Relaxed point defects in CsTiAlO4 (Pna21)

Each is one defect in a periodic cell, named by the atoms that it adds and removes. Nearby atoms may have rearranged, and its site needn't be the most stable one. Unless it was free, the lattice is the bulk crystal's, which may come from another functional.

Ti in place of one O atom (Al8Cs8O31Ti9, charge +2, atomic moments summing to 1.7 μB), loosely relaxed in r2SCAN:
56
Lattice="9.0705 0 5.712 -9.0705 0 5.712 0 -9.9063 5.712" pbc="T T T"
O -2.245 -0.367 2.632
O 2.257 -0.354 2.714
Cs -0.047 -6.97 4.285
Al -2.861 -4.118 4.325
Ti 2.849 -4.091 4.307
Ti -1.765 -0.846 4.319
Al 1.759 -0.835 4.322
O 0.019 -0.995 4.501
O -2.463 -2.464 4.763
O 2.417 -2.387 4.791
O 2.233 -5.281 5.567
O -2.281 -5.249 5.55
Cs -0.024 -3.623 6.476
O -0.027 -9.058 7.002
Ti 1.76 -9.066 7.143
O 4.579 -5.722 7.146
Cs -4.556 -2.071 7.093
Cs 4.572 -2.138 7.134
Al -1.769 -9.08 7.15
O -4.687 -5.819 7.182
Ti -2.899 -5.808 7.179
Al 2.83 -5.771 7.151
O 2.332 -7.403 7.548
O -2.312 -7.478 7.557
Ti 0.05 -0.767 7.994
O -1.928 -0.307 8.241
O -2.159 -4.683 8.427
O 2.119 -4.696 8.355
O -6.934 -4.52 8.399
O 2.024 -0.373 8.373
O 6.925 -4.544 8.493
Cs -0.033 -6.854 9.733
Cs 4.487 -7.659 9.918
Cs -4.536 -7.667 10.021
O 4.484 -4.274 9.974
O -4.456 -4.233 9.98
Ti 2.715 -4.153 9.994
Al -2.725 -4.146 9.994
O 0.05 -0.839 10.017
Ti -1.814 -0.8 10.073
Al 1.846 -0.813 10.111
O -2.365 -2.453 10.351
O 2.329 -2.424 10.422
O 2.283 -9.455 11.148
O -6.604 -9.571 11.23
O -2.302 -9.436 11.204
O 6.629 -9.554 11.285
O 2.054 -5.23 11.304
O -2.058 -5.115 11.292
Al -1.617 -8.903 12.708
Ti 1.751 -8.93 12.767
Cs 0.01 -2.862 12.793
Ti -2.704 -5.68 12.897
Al 2.644 -5.674 12.892
O -2.104 -7.366 13.295
O 1.989 -7.257 13.325

Ti in place of one O atom (Al8Cs8O31Ti9, charge -2), loosely relaxed in r2SCAN:
56
Lattice="9.0705 0 5.712 -9.0705 0 5.712 0 -9.9063 5.712" pbc="T T T"
O -2.408 -0.313 2.556
O 2.325 -0.35 2.829
Cs -0.087 -6.88 4.041
O -0.032 -1.068 4.131
Ti -1.815 -0.934 4.178
Ti 2.746 -4.228 4.303
Al 1.705 -0.893 4.411
O -2.499 -2.598 4.562
O 2.255 -2.542 4.729
O 2.173 -5.422 5.588
O -2.289 -5.32 5.569
Cs -0.059 -3.484 6.573
O 4.564 -5.779 7.036
Cs 4.334 -1.872 7.014
O -4.773 -5.842 7.105
Al -1.776 -8.977 7.183
Ti -2.974 -5.783 7.195
Al 2.825 -5.781 7.185
Cs -4.289 -1.831 7.204
Ti 1.766 -9.039 7.323
O -0.027 -8.934 7.297
O -2.371 -7.412 7.732
O 2.372 -7.374 7.763
O -1.937 -0.221 8.225
O 2.188 -4.579 8.305
O -7.031 -4.682 8.404
O -2.326 -4.543 8.373
Ti 0.036 -0.491 8.43
O 7 -4.792 8.473
O 2.137 -0.121 8.663
Cs -0.019 -6.763 9.886
O 4.531 -4.584 9.871
Ti 2.842 -4.024 9.939
Cs 4.464 -7.865 10.034
Cs -4.574 -7.822 9.995
O -4.549 -4.313 9.977
Al 6.236 -4.281 9.962
Al -2.832 -3.993 9.969
Ti -1.618 -0.727 10.112
O -2.585 -2.319 10.311
Al 1.986 -0.819 10.266
O 2.954 -2.259 10.389
O 0.272 -1.191 10.418
O -2.329 -9.64 11.146
O -2.069 -4.968 11.214
O 2.461 -9.727 11.259
O 6.798 -9.292 11.263
O 2.006 -4.921 11.282
O -6.543 -9.571 11.466
Al -1.389 -9.029 12.559
Ti -2.71 -5.74 12.742
Ti 1.526 -9.074 12.812
O -2.092 -7.417 12.8
Al 2.545 -5.694 12.769
Cs -0.036 -2.89 12.842
O 1.777 -7.225 12.889

Ti in place of one O atom (Al8Cs8O31Ti9, charge -4), loosely relaxed in r2SCAN:
56
Lattice="9.0705 0 5.712 -9.0705 0 5.712 0 -9.9063 5.712" pbc="T T T"
O 2.398 -0.407 2.629
O -2.217 -0.09 2.971
O 0.138 -1.424 3.956
Al 1.806 -1.045 4.196
Al -2.798 -4.099 4.257
O 2.59 -2.603 4.571
Ti -1.54 -0.825 4.594
O -2.306 -2.53 4.822
O -2.346 -5.341 5.449
O 2.239 -5.469 5.582
Cs 0.008 -3.608 6.463
O -4.781 -5.926 6.992
Ti -2.981 -5.757 7.121
O 4.632 -5.664 7.057
Cs -4.194 -1.865 7.133
Ti 1.803 -9.001 7.225
Al 2.907 -5.783 7.185
Cs 4.355 -1.699 7.171
O 0.015 -8.82 7.256
Al -1.738 -8.971 7.365
O 2.516 -7.404 7.74
O -2.305 -7.334 7.71
O 2.221 -4.657 8.316
O -2.299 -4.496 8.289
O -7.037 -4.845 8.399
O 7.04 -4.608 8.462
Ti -0.197 -0.635 8.476
O 1.858 -0.24 8.498
O -2.096 -0.022 8.525
Cs 9.006 -7.008 9.712
Cs 0.045 -6.58 9.688
O -4.474 -4.678 9.841
O 4.545 -4.131 9.789
Ti -6.215 -4.359 9.949
Al -2.819 -4.103 9.925
Ti 2.749 -3.894 9.949
Cs -4.374 -7.888 10.019
Cs 4.545 -7.895 9.99
Al 1.831 -0.712 10.196
Ti -1.89 -0.867 10.272
O -2.848 -2.446 10.434
O 0.092 -0.847 10.483
O 2.717 -2.142 10.602
O 2.364 -9.838 11.12
O -6.664 -9.329 11.25
O -2.009 -5.043 11.168
O 2.026 -4.948 11.271
O -2.677 -9.677 11.441
O 6.628 -9.489 11.564
Ti 1.259 -9.143 12.515
Al -1.464 -9.014 12.581
Al 2.541 -5.806 12.716
O 1.811 -7.358 12.832
Ti -2.641 -5.666 12.786
Cs 0.054 -2.853 12.767
O -2.109 -7.351 12.998

Ti in place of one O atom (Al8Cs8O31Ti9, charge +1, atomic moments summing to 0.8 μB), loosely relaxed in r2SCAN:
56
Lattice="9.0705 0 5.712 -9.0705 0 5.712 0 -9.9063 5.712" pbc="T T T"
O -2.292 -0.353 2.595
O 2.329 -0.327 2.75
Cs -0.086 -6.977 4.251
Al -2.852 -4.151 4.291
Ti 2.818 -4.141 4.295
O 0.015 -1.044 4.325
Ti -1.77 -0.867 4.26
Al 1.762 -0.863 4.324
O -2.486 -2.485 4.706
O 2.4 -2.437 4.759
O -2.265 -5.25 5.541
O 2.172 -5.308 5.569
Cs -0.052 -3.534 6.484
Al -1.756 -9.056 7.144
O -0.004 -8.998 7.113
O -4.701 -5.812 7.146
O 4.558 -5.641 7.099
Cs 4.49 -2.056 7.106
Cs -4.486 -2.027 7.124
Ti 1.789 -9.04 7.2
Ti -2.912 -5.799 7.163
Al 2.814 -5.741 7.155
O -2.331 -7.463 7.571
O 2.384 -7.38 7.608
Ti 0.07 -0.677 8.16
O 2.107 -4.646 8.349
O -1.926 -0.23 8.265
O -2.19 -4.656 8.401
O -6.961 -4.529 8.38
O 6.956 -4.591 8.474
O 2.075 -0.357 8.467
Cs -0.043 -6.851 9.755
Cs 4.488 -7.741 9.933
O 4.499 -4.365 9.934
Cs -4.547 -7.715 9.994
O -4.489 -4.317 9.952
Al -2.764 -4.137 9.974
Ti 2.74 -4.149 9.995
Ti -1.782 -0.816 10.074
O 0.109 -0.856 10.176
Al 1.897 -0.817 10.174
O -2.451 -2.449 10.33
O 2.447 -2.418 10.477
O 2.295 -9.581 11.213
O -2.281 -9.486 11.174
O -6.563 -9.572 11.309
O 6.697 -9.495 11.265
O 2.045 -5.222 11.291
O -2.06 -5.101 11.256
Al -1.553 -8.92 12.662
Ti 1.675 -8.937 12.795
Cs 0.005 -2.859 12.78
Ti -2.723 -5.68 12.851
Al 2.622 -5.694 12.88
O -2.169 -7.382 13.176
O 1.955 -7.239 13.35

Ti in place of one O atom (Al8Cs8O31Ti9, charge -1, atomic moments summing to 0.6 μB), loosely relaxed in r2SCAN:
56
Lattice="9.0705 0 5.712 -9.0705 0 5.712 0 -9.9063 5.712" pbc="T T T"
O -2.381 -0.324 2.549
O 2.351 -0.337 2.804
Cs -0.083 -6.956 4.085
O -0.019 -1.066 4.134
Ti -1.802 -0.937 4.176
Al -2.814 -4.282 4.262
Ti 2.744 -4.235 4.311
Al 1.72 -0.903 4.364
O -2.483 -2.596 4.565
O 2.265 -2.544 4.712
O 2.139 -5.394 5.612
O -2.247 -5.308 5.581
Cs -0.065 -3.453 6.583
Cs 4.335 -1.891 7.034
O -4.762 -5.846 7.109
O 4.563 -5.726 7.056
Al -1.756 -8.985 7.177
Ti -2.964 -5.792 7.19
Al 2.822 -5.755 7.196
Cs -4.306 -1.834 7.17
Ti 1.783 -9.016 7.308
O -0.007 -8.924 7.275
O -2.363 -7.421 7.708
O 2.38 -7.354 7.763
O 2.185 -4.556 8.328
O -1.934 -0.144 8.28
O -7.044 -4.696 8.423
O -2.307 -4.571 8.382
Ti 0.033 -0.543 8.373
O 7.023 -4.802 8.49
O 2.104 -0.147 8.62
Cs -0.021 -6.752 9.874
O 4.549 -4.583 9.908
Cs 4.469 -7.866 10.02
Cs -4.533 -7.799 10.006
O -4.557 -4.359 9.971
Al -2.846 -4.04 9.969
Ti 2.86 -4.044 9.957
Ti -1.694 -0.782 10.128
O -2.615 -2.361 10.313
Al 1.972 -0.787 10.252
O 2.869 -2.271 10.353
O 0.237 -1.074 10.405
O -2.336 -9.665 11.162
O 6.825 -9.304 11.249
O -2.069 -4.975 11.231
O 2.423 -9.748 11.255
O 2.019 -4.934 11.297
O -6.541 -9.537 11.435
Al -1.413 -9.017 12.556
Ti 1.527 -9.04 12.769
O -2.114 -7.415 12.811
Ti -2.711 -5.73 12.763
Al 2.556 -5.695 12.79
Cs -0.019 -2.893 12.823
O 1.771 -7.22 12.926

Ti in place of one Al atom (Al7Cs8O32Ti9, charge +1), loosely relaxed in r2SCAN:
56
Lattice="9.0705 0 5.712 -9.0705 0 5.712 0 -9.9063 5.712" pbc="T T T"
O 2.391 -0.378 2.725
O -2.429 -0.228 2.686
Cs -0.077 -7.056 4.143
Ti 2.781 -4.147 4.228
Al -2.756 -4.123 4.287
Ti -1.77 -0.797 4.286
O 0.022 -0.77 4.276
Al 1.764 -0.844 4.299
O -2.313 -2.482 4.665
O 2.241 -2.49 4.661
O 2.068 -5.326 5.502
O -2.118 -5.192 5.522
Cs -0.069 -2.813 7.036
Cs -4.473 -2.033 7.03
Cs 4.577 -1.982 6.99
O -0.032 -9.206 7.131
Al -1.78 -9.092 7.144
Ti -2.754 -5.753 7.134
Ti 2.718 -5.772 7.142
O -4.545 -5.733 7.101
O 4.518 -5.695 7.122
Ti 1.74 -9.179 7.161
O -2.201 -7.438 7.504
O 2.247 -7.452 7.629
O -6.914 -4.673 8.332
O -2.132 -4.633 8.435
O 2.061 -4.604 8.379
O 6.952 -4.63 8.437
O -2.407 -0.216 8.394
O 2.415 -0.297 8.452
Cs -4.528 -7.933 9.769
O 4.562 -4.204 9.945
Cs 4.551 -7.872 9.972
Cs -0.069 -7.052 9.956
O -4.51 -4.221 9.995
Al -2.758 -4.122 9.985
Ti 2.784 -4.11 10.03
Ti -1.757 -0.792 9.996
O 0.035 -0.764 9.982
Al 1.78 -0.808 10.002
O -2.311 -2.478 10.352
O 2.271 -2.436 10.423
O 2.415 -9.685 11.246
O -2.11 -5.174 11.245
O -6.66 -9.652 11.261
O -2.4 -9.583 11.295
O 6.668 -9.596 11.3
O 2.15 -5.265 11.27
Cs 0.018 -2.875 12.742
O -0.022 -9.15 12.831
Al -1.766 -9.081 12.847
Al 2.781 -5.781 12.827
Ti -2.712 -5.737 12.85
Ti 1.766 -9.109 12.851
O -2.209 -7.421 13.209
O 2.293 -7.412 13.207
